Relaxed crystal structures

NaSrFeF6 (P-31c), relaxed in r2SCAN+U:
{"group": "P-31c", "cell": {"a": 5.526, "c": 10.115}, "sites": [["Sr", "2b", 0, 0, 0], ["Na", "2c", "1/3", "2/3", 0.25], ["Fe", "2d", "2/3", "1/3", 0.25], ["F", "12i", 0.3777, 0.0425, 0.1411]]}

NaFeF4 (Cmcm), relaxed in r2SCAN+U:
{"group": "Cmcm", "cell": {"a": 6.026, "b": 9.096, "c": 6.811}, "sites": [["Na", "4a", 0, 0, 0], ["Fe", "4c", 0, 0.3573, 0.25], ["F", "8g", 0.2459, 0.477, 0.25], ["F", "8f", 0, 0.2444, 0.0316]]}

NaFeF4 (C2/c), relaxed in r2SCAN+U:
{"group": "I2/a", "cell": {"a": 4.981, "b": 11.046, "c": 5.478, "beta": 95.07}, "sites": [["Fe", "4e", 0.25, 0.0903, 0], ["Na", "4e", 0.25, 0.6539, 0], ["F", "8f", 0.0221, 0.2011, 0.8344], ["F", "8f", 0.5296, 0.0402, 0.7901]]}

NaTl2FeF6 (Fm-3m), relaxed in r2SCAN+U:
{"group": "Fm-3m", "cell": {"a": 8.459}, "sites": [["Fe", "4a", 0, 0, 0], ["Na", "4b", 0.5, 0.5, 0.5], ["Tl", "8c", 0.25, 0.25, 0.25], ["F", "24e", 0.2303, 0, 0]]}
